Relaxed structures: F-43m CuI(110) on Pnma P2O5(100)

4 cells of CuI(110) on 3 of P2O5(100), with [1-10] along [011]; the film is strained by +2.7% and +0.0% in the plane and −1.0% along its normal. The learned potential PET-MAD placed the film on the substrate, for up to three pairs of terminations. DFT then relaxed up to 6 Å on each side of the interface, with the rest of the substrate held and the rest of the film rigid, and the same atoms of each slab alone.

The interface (36 Cu, 36 I, 120 O and 48 P atoms), relaxed in r2SCAN+rVV10:
240
Lattice="4.8876 7.0947 0 -9.7751 7.0947 0 0 0 51.2" pbc="T T F"
O -6.124 6.561 6.722
O -1.236 6.561 6.722
O 3.651 6.561 6.722
P -6.109 5.934 8.016
P -1.222 5.934 8.016
P 3.666 5.934 8.016
O -4.882 4.971 8.298
O -2.437 4.96 8.314
O 0.006 4.971 8.298
O 2.451 4.96 8.314
O -4.882 12.065 8.298
O -2.437 12.054 8.314
O -1.222 2.228 8.422
O -6.11 9.322 8.422
O -1.222 9.322 8.422
P -3.665 4.912 9.305
P 1.223 4.912 9.305
O -6.108 6.874 9.3
O -1.22 6.874 9.3
O 3.667 6.874 9.3
P -3.665 12.006 9.305
P -1.223 1.339 9.559
P -6.11 8.434 9.559
P -1.223 8.434 9.559
O -3.67 3.374 9.656
O 1.217 3.374 9.656
O -3.67 10.468 9.656
O -3.668 5.878 10.38
O 1.219 5.878 10.38
O -3.668 12.973 10.38
O 0.008 1.429 10.549
O -7.342 8.523 10.548
O -4.88 8.523 10.549
O -2.454 8.523 10.548
O 0.008 8.523 10.549
O 2.433 8.523 10.548
P 1.22 2.371 10.867
P -3.667 9.466 10.867
P 1.22 9.466 10.867
O -1.222 4.155 11.217
O -6.11 11.25 11.217
O -1.222 11.25 11.217
O -3.667 2.894 12.223
O 1.221 2.894 12.223
O -3.667 9.989 12.223
P -6.109 4.648 12.586
P -1.221 4.648 12.586
P -6.109 11.743 12.586
O -7.324 5.58 12.933
O -4.895 5.58 12.933
O -2.436 5.58 12.933
O -0.007 5.58 12.933
O 2.451 5.58 12.933
O -4.895 12.675 12.933
O -1.222 1.127 13.016
O -6.109 8.222 13.016
O -1.222 8.222 13.016
O -1.222 3.616 13.765
O -6.109 10.711 13.765
O -1.222 10.711 13.765
P -3.666 5.626 13.914
P 1.222 5.626 13.914
P -3.666 12.721 13.914
P -1.222 2.079 14.098
P -6.109 9.174 14.098
P -1.222 9.174 14.098
O -8.553 7.163 14.247
O -3.666 7.163 14.247
O 1.222 7.163 14.247
O -3.666 4.675 14.995
O 1.222 4.675 14.995
O -3.666 11.77 14.995
O -2.451 2.033 15.078
O 0.007 2.033 15.078
O -7.338 9.127 15.078
O -4.88 9.127 15.078
O -2.451 9.127 15.078
O 0.007 9.127 15.078
P -8.553 8.202 15.418
P -3.666 8.202 15.418
P 1.222 8.202 15.418
O -6.109 6.475 15.747
O -1.222 6.475 15.747
O 3.666 6.475 15.747
O -8.553 7.714 16.788
O -3.666 7.714 16.788
O 1.222 7.714 16.788
P -6.109 5.988 17.116
P -1.222 5.988 17.116
P 3.666 5.988 17.116
O -1.222 2.42 17.54
O -4.895 5.062 17.457
O -2.437 5.062 17.457
O -0.007 5.062 17.457
O 2.451 5.062 17.457
O -6.109 9.515 17.54
O -1.222 9.515 17.54
O -4.895 12.157 17.457
O -2.436 12.157 17.457
O -6.109 7.026 18.288
O -1.222 7.026 18.288
O 3.666 7.026 18.288
P -3.666 5.016 18.437
P 1.222 5.016 18.437
P -3.666 12.111 18.437
P -1.222 1.468 18.621
P -6.109 8.563 18.621
P -1.222 8.563 18.621
O -3.666 3.479 18.77
O 1.222 3.479 18.77
O -3.666 10.574 18.77
O -3.666 5.967 19.518
O 1.222 5.967 19.518
O -3.666 13.062 19.518
O 0.007 1.515 19.601
O -7.338 8.61 19.601
O -4.88 8.61 19.601
O -2.451 8.61 19.601
O 0.007 8.61 19.601
O 2.437 8.61 19.601
P 1.222 9.54 19.949
P 1.222 2.446 19.951
P -3.666 9.541 19.952
O -1.208 4.196 20.261
O -6.108 11.238 20.345
O -1.246 11.279 20.279
O -3.665 2.945 21.316
O 1.218 2.938 21.321
O -3.664 10.029 21.323
P -6.127 4.704 21.639
P -1.214 4.711 21.623
P -6.11 11.765 21.702
O -4.907 5.642 21.939
O -2.432 5.649 21.931
O 2.455 5.623 22.006
O -7.33 5.652 21.978
O -0.008 5.658 21.957
O -4.903 12.718 22.017
O -1.212 1.194 22.129
O -1.22 8.294 22.128
O -6.132 8.289 22.182
O -1.216 3.707 22.826
O -1.237 10.797 22.847
P -3.667 5.732 22.914
O -6.111 10.776 22.927
P 1.207 5.741 22.967
P -3.659 12.817 22.989
P -1.216 2.175 23.191
O -3.67 7.296 23.157
O 1.22 7.305 23.203
P -1.229 9.262 23.201
O -8.558 7.281 23.253
P -6.118 9.234 23.276
O -3.665 4.842 24.049
O 1.178 4.861 24.111
O -3.632 11.918 24.117
O -2.444 2.137 24.176
O 0.005 2.135 24.187
O -2.451 9.194 24.197
O -0.007 9.224 24.195
O -4.893 9.147 24.27
O -7.327 9.169 24.289
P -8.588 8.233 24.533
P -3.644 8.188 24.476
P 1.224 8.269 24.473
O -3.584 7.465 25.718
O -8.663 7.609 25.825
O 1.232 7.651 25.77
I -6.096 6.198 27.894
I -1.53 2.188 28.018
I -3.706 9.893 27.99
I 0.904 5.559 28.107
Cu -4.217 7.599 28.886
Cu 2.618 7.116 29.146
Cu -1.875 11.216 29.212
Cu 0.165 3.501 29.444
Cu -2.388 3.559 30.033
Cu -7.508 6.556 30.001
Cu 0.098 7.072 30.01
I -2.482 6.157 30.102
I -7.506 9.265 30.138
I -0.015 9.658 30.094
Cu -5.137 10.258 30.088
I -5.114 12.939 30.132
Cu 0.979 3.404 32.006
Cu -1.456 10.514 32.042
Cu -3.906 6.981 32.065
Cu 3.408 6.98 32.058
I -1.444 2.49 32.234
I -6.306 6.009 32.243
I 1.002 6.017 32.246
I -3.868 9.572 32.246
Cu -2.718 3.463 34.274
I -2.706 6.076 34.275
Cu -7.605 7.011 34.274
Cu -0.274 7.011 34.274
I -7.594 9.623 34.275
I -0.262 9.623 34.275
Cu -5.162 10.558 34.274
I -5.15 13.171 34.275
I -1.484 2.529 36.37
Cu 0.948 3.463 36.369
I -6.372 6.076 36.37
I 0.96 6.076 36.37
Cu -3.94 7.011 36.369
Cu 3.392 7.011 36.369
I -3.928 9.623 36.37
Cu -1.496 10.558 36.369
Cu -2.718 3.463 38.465
I -2.706 6.076 38.466
Cu -7.605 7.011 38.465
Cu -0.274 7.011 38.465
I -7.594 9.623 38.466
I -0.262 9.623 38.466
Cu -5.162 10.558 38.465
I -5.15 13.171 38.466
I -1.415 2.469 40.478
I -6.303 6.016 40.478
I 1.028 6.016 40.478
I -3.859 9.563 40.478
Cu 0.974 3.41 40.728
Cu -3.914 6.958 40.728
Cu 3.417 6.958 40.728
Cu -1.47 10.505 40.728
I -2.439 6.051 42.605
I -7.326 9.598 42.605
I 0.005 9.598 42.605
I -4.883 13.146 42.605
Cu -2.289 3.48 42.723
Cu -7.177 7.027 42.723
Cu 0.155 7.027 42.723
Cu -4.733 10.574 42.723
Cu 0.277 3.578 43.512
Cu -4.61 7.126 43.512
Cu 2.721 7.126 43.512
Cu -2.167 10.673 43.512
I -1.467 2.2 44.759
I -6.354 5.747 44.759
I 0.977 5.747 44.759
I -3.91 9.294 44.759

The strained slab of F-43m CuI(110) alone (36 Cu and 36 I atoms), relaxed in r2SCAN+rVV10:
72
Lattice="4.8876 7.0947 0 -9.7751 7.0947 0 0 0 30.24" pbc="T T F"
I -1.502 2.291 6.734
I -6.39 5.838 6.735
I 0.942 5.838 6.734
I -3.945 9.386 6.734
Cu 0.25 3.664 7.981
Cu -4.638 7.211 7.981
Cu 2.694 7.211 7.981
Cu -2.193 10.758 7.981
Cu -2.304 3.585 8.767
Cu -7.192 7.132 8.768
Cu 0.14 7.133 8.768
Cu -4.748 10.68 8.768
I -2.463 6.153 8.882
I -7.351 9.701 8.882
I -0.019 9.701 8.882
I -4.907 13.248 8.882
Cu 0.932 3.497 10.75
Cu -3.956 7.045 10.75
Cu 3.376 7.045 10.75
Cu -1.512 10.592 10.75
I -1.456 2.559 11.014
I -6.344 6.106 11.014
I 0.988 6.106 11.014
I -3.9 9.653 11.014
Cu -2.765 3.55 13.021
I -2.753 6.162 13.021
Cu -7.652 7.097 13.021
Cu -0.321 7.097 13.021
I -7.641 9.71 13.021
I -0.309 9.71 13.021
Cu -5.209 10.645 13.021
I -5.197 13.257 13.021
I -1.531 2.615 15.117
Cu 0.901 3.55 15.116
I -6.419 6.162 15.117
I 0.913 6.162 15.117
Cu -3.987 7.097 15.116
Cu 3.345 7.097 15.116
I -3.975 9.71 15.117
Cu -1.543 10.645 15.116
Cu -2.765 3.55 17.212
I -2.753 6.162 17.212
Cu -7.652 7.097 17.212
Cu -0.321 7.097 17.212
I -7.641 9.71 17.212
I -0.309 9.71 17.212
Cu -5.209 10.645 17.212
I -5.197 13.257 17.212
I -1.462 2.555 19.225
I -6.35 6.103 19.225
I 0.981 6.103 19.225
I -3.906 9.65 19.225
Cu 0.927 3.497 19.475
Cu -3.961 7.044 19.475
Cu 3.37 7.044 19.475
Cu -1.517 10.592 19.475
I -2.486 6.138 21.352
I -7.373 9.685 21.352
I -0.042 9.685 21.352
I -4.93 13.232 21.352
Cu -2.336 3.566 21.47
Cu -7.224 7.114 21.47
Cu 0.108 7.113 21.47
Cu -4.78 10.661 21.47
Cu 0.23 3.665 22.258
Cu -4.657 7.212 22.258
Cu 2.674 7.212 22.258
Cu -2.214 10.76 22.258
I -1.514 2.286 23.506
I -6.401 5.834 23.506
I 0.93 5.834 23.506
I -3.957 9.381 23.506
